Relaxed structures from a DFT study of the reaction AsH3(g) → AsH2* + H* (dissociative adsorption) at the two atoms of one dimer (bare Si and bare Si) on clean Si(001)-2×1, with one P atom in the nearest like top site that isn't bonded to the site

They can include metastable forms and reference structures, such as a clean host or a free molecule. Learned potentials proposed many of the starting structures, and made any amorphous part.

A slab (H32PSi111, net moment 1 μB), relaxed in r2SCAN+rVV10 with the first 64 atoms held:
144
Lattice="15.3748 0 0 0 15.3748 0 0 0 27.5" pbc="T T F"
H 1.922 0.789 6
H 5.766 0.789 6
H 9.609 0.789 6
H 13.453 0.789 6
H 1.922 3.055 6
H 5.766 3.055 6
H 9.609 3.055 6
H 13.453 3.055 6
H 1.922 4.633 6
H 5.766 4.633 6
H 9.609 4.633 6
H 13.453 4.633 6
H 1.922 6.899 6
H 5.766 6.899 6
H 9.609 6.899 6
H 13.453 6.899 6
H 1.922 8.476 6
H 5.766 8.476 6
H 9.609 8.476 6
H 13.453 8.476 6
H 1.922 10.742 6
H 5.766 10.742 6
H 9.609 10.742 6
H 13.453 10.742 6
H 1.922 12.32 6
H 5.766 12.32 6
H 9.609 12.32 6
H 13.453 12.32 6
H 1.922 14.586 6
H 5.766 14.586 6
H 9.609 14.586 6
H 13.453 14.586 6
Si 1.922 1.922 6.968
Si 5.766 1.922 6.968
Si 9.609 1.922 6.968
Si 13.453 1.922 6.968
Si 1.922 5.766 6.968
Si 5.766 5.766 6.968
Si 9.609 5.766 6.968
Si 13.453 5.766 6.968
Si 1.922 9.609 6.968
Si 5.766 9.609 6.968
Si 9.609 9.609 6.968
Si 13.453 9.609 6.968
Si 1.922 13.453 6.968
Si 5.766 13.453 6.968
Si 9.609 13.453 6.968
Si 13.453 13.453 6.968
Si 0 1.922 8.327
Si 3.844 1.922 8.327
Si 7.687 1.922 8.327
Si 11.531 1.922 8.327
Si 0 5.766 8.327
Si 3.844 5.766 8.327
Si 7.687 5.766 8.327
Si 11.531 5.766 8.327
Si 0 9.609 8.327
Si 3.844 9.609 8.327
Si 7.687 9.609 8.327
Si 11.531 9.609 8.327
Si 0 13.453 8.327
Si 3.844 13.453 8.327
Si 7.687 13.453 8.327
Si 11.531 13.453 8.327
Si 3.868 0.002 9.69
Si 7.628 0 9.685
Si 15.313 -0.001 9.682
Si 3.903 3.844 9.677
Si 7.662 3.844 9.677
Si 11.596 3.844 9.672
Si 15.361 3.844 9.686
Si 3.868 7.685 9.69
Si 7.628 7.687 9.685
Si 11.548 7.69 9.684
Si 15.313 7.688 9.682
Si 3.907 11.531 9.682
Si 7.671 11.531 9.685
Si 11.591 11.531 9.685
Si 15.355 11.531 9.688
Si 11.547 15.372 9.684
Si 1.894 0.002 10.94
Si 1.954 3.845 10.944
Si 9.638 3.845 10.914
Si 1.894 7.688 10.94
Si 9.583 7.697 10.946
Si 1.952 11.533 10.94
Si 9.636 11.532 10.946
Si 9.583 15.367 10.946
Si 5.783 3.843 11.134
Si 13.476 3.844 11.134
Si 13.424 7.693 11.14
Si 5.793 11.531 11.142
Si 13.475 11.531 11.148
Si 13.424 15.37 11.14
Si 5.747 0.009 11.155
Si 5.747 7.678 11.155
Si 9.584 1.931 12.232
Si 9.584 5.758 12.232
Si 1.923 1.922 12.27
Si 1.923 5.768 12.27
Si 1.919 9.61 12.266
Si 9.604 9.615 12.279
Si 9.603 13.449 12.28
Si 1.919 13.455 12.268
Si 13.462 1.924 12.54
Si 13.462 5.764 12.54
Si 5.778 1.94 12.564
Si 5.778 5.746 12.563
Si 5.763 9.608 12.551
Si 13.445 9.609 12.561
Si 5.762 13.453 12.552
Si 13.444 13.453 12.56
Si 0.107 1.811 13.806
Si 7.841 1.945 13.774
Si 11.408 1.947 13.751
Si 3.74 2.031 13.806
Si 3.741 5.653 13.807
Si 7.841 5.742 13.774
Si 11.408 5.741 13.752
Si 0.107 5.874 13.806
Si 0.106 9.5 13.804
Si 7.783 9.491 13.813
Si 3.733 9.715 13.802
Si 11.415 9.728 13.82
Si 3.734 13.345 13.804
Si 11.415 13.333 13.82
Si 0.104 13.559 13.804
Si 7.783 13.569 13.812
Si 2.852 0.001 14.537
Si 0.984 3.842 14.541
Si 2.854 7.683 14.537
Si 10.487 7.721 14.541
Si 0.989 11.53 14.538
Si 10.488 15.341 14.539
Si 8.667 11.53 14.561
Si 10.574 3.844 14.873
P 8.282 3.843 15.028
Si 8.278 0.069 15.202
Si 8.274 7.617 15.205
Si 3.205 3.842 15.263
Si 0.63 7.688 15.266
Si 3.213 11.53 15.262
Si 10.893 11.531 15.279
Si 0.627 15.372 15.266

A slab (AsH35PSi111, net moment 1 μB), relaxed in r2SCAN+rVV10 with the first 64 atoms held:
148
Lattice="15.3748 0 0 0 15.3748 0 0 0 27.5" pbc="T T F"
H 1.922 0.789 6
H 5.766 0.789 6
H 9.609 0.789 6
H 13.453 0.789 6
H 1.922 3.055 6
H 5.766 3.055 6
H 9.609 3.055 6
H 13.453 3.055 6
H 1.922 4.633 6
H 5.766 4.633 6
H 9.609 4.633 6
H 13.453 4.633 6
H 1.922 6.899 6
H 5.766 6.899 6
H 9.609 6.899 6
H 13.453 6.899 6
H 1.922 8.476 6
H 5.766 8.476 6
H 9.609 8.476 6
H 13.453 8.476 6
H 1.922 10.742 6
H 5.766 10.742 6
H 9.609 10.742 6
H 13.453 10.742 6
H 1.922 12.32 6
H 5.766 12.32 6
H 9.609 12.32 6
H 13.453 12.32 6
H 1.922 14.586 6
H 5.766 14.586 6
H 9.609 14.586 6
H 13.453 14.586 6
Si 1.922 1.922 6.968
Si 5.766 1.922 6.968
Si 9.609 1.922 6.968
Si 13.453 1.922 6.968
Si 1.922 5.766 6.968
Si 5.766 5.766 6.968
Si 9.609 5.766 6.968
Si 13.453 5.766 6.968
Si 1.922 9.609 6.968
Si 5.766 9.609 6.968
Si 9.609 9.609 6.968
Si 13.453 9.609 6.968
Si 1.922 13.453 6.968
Si 5.766 13.453 6.968
Si 9.609 13.453 6.968
Si 13.453 13.453 6.968
Si 0 1.922 8.327
Si 3.844 1.922 8.327
Si 7.687 1.922 8.327
Si 11.531 1.922 8.327
Si 0 5.766 8.327
Si 3.844 5.766 8.327
Si 7.687 5.766 8.327
Si 11.531 5.766 8.327
Si 0 9.609 8.327
Si 3.844 9.609 8.327
Si 7.687 9.609 8.327
Si 11.531 9.609 8.327
Si 0 13.453 8.327
Si 3.844 13.453 8.327
Si 7.687 13.453 8.327
Si 11.531 13.453 8.327
Si 3.869 0.002 9.69
Si 7.635 0 9.688
Si 11.55 -0.001 9.684
Si 15.312 -0.001 9.684
Si 3.903 3.844 9.677
Si 7.661 3.844 9.676
Si 11.592 3.844 9.673
Si 15.358 3.844 9.686
Si 3.869 7.685 9.69
Si 7.635 7.687 9.687
Si 11.55 7.688 9.684
Si 15.312 7.689 9.685
Si 3.906 11.531 9.678
Si 7.672 11.531 9.683
Si 11.591 11.531 9.682
Si 15.351 11.531 9.688
Si 1.894 0 10.941
Si 1.953 3.844 10.942
Si 9.633 3.844 10.916
Si 1.894 7.688 10.942
Si 1.951 11.531 10.935
Si 9.638 11.531 10.942
Si 9.593 7.695 10.951
Si 9.593 15.367 10.952
Si 5.783 3.844 11.133
Si 13.473 3.844 11.135
Si 13.423 7.696 11.144
Si 5.791 11.531 11.134
Si 13.472 11.531 11.148
Si 13.423 15.367 11.144
Si 5.75 0.011 11.152
Si 5.75 7.676 11.152
Si 9.581 1.932 12.236
Si 9.581 5.756 12.236
Si 1.922 1.921 12.27
Si 1.922 5.766 12.27
Si 1.917 9.613 12.266
Si 9.608 9.613 12.27
Si 1.918 13.449 12.266
Si 9.609 13.449 12.272
Si 13.456 1.924 12.541
Si 13.455 5.764 12.541
Si 5.767 9.61 12.541
Si 5.767 13.453 12.541
Si 5.779 1.942 12.563
Si 5.779 5.746 12.563
Si 13.43 9.613 12.565
Si 13.43 13.45 12.565
Si 0.104 1.811 13.804
Si 7.837 1.944 13.78
Si 11.403 1.945 13.757
Si 3.741 2.036 13.806
Si 3.742 5.653 13.805
Si 7.838 5.744 13.781
Si 11.402 5.744 13.757
Si 0.103 5.874 13.804
Si 0.099 9.504 13.802
Si 7.804 9.509 13.766
Si 3.74 9.715 13.794
Si 11.4 9.75 13.832
Si 3.74 13.349 13.794
Si 11.401 13.313 13.833
Si 0.098 13.556 13.802
Si 7.804 13.551 13.767
Si 2.854 0.004 14.53
Si 0.983 3.843 14.539
Si 2.855 7.684 14.53
Si 10.48 7.734 14.526
Si 0.982 11.53 14.549
Si 10.482 15.33 14.527
Si 8.543 11.53 14.768
Si 10.572 3.844 14.874
P 8.279 3.844 15.035
Si 8.268 0.047 15.18
Si 8.267 7.64 15.182
Si 3.204 3.845 15.265
Si 0.631 7.69 15.26
Si 3.222 11.532 15.257
Si 10.896 11.531 15.348
Si 0.63 15.37 15.261
H 5.828 11.534 16.706
As 7.33 11.527 16.86
H 7.536 10.361 17.778
H 7.546 12.681 17.791
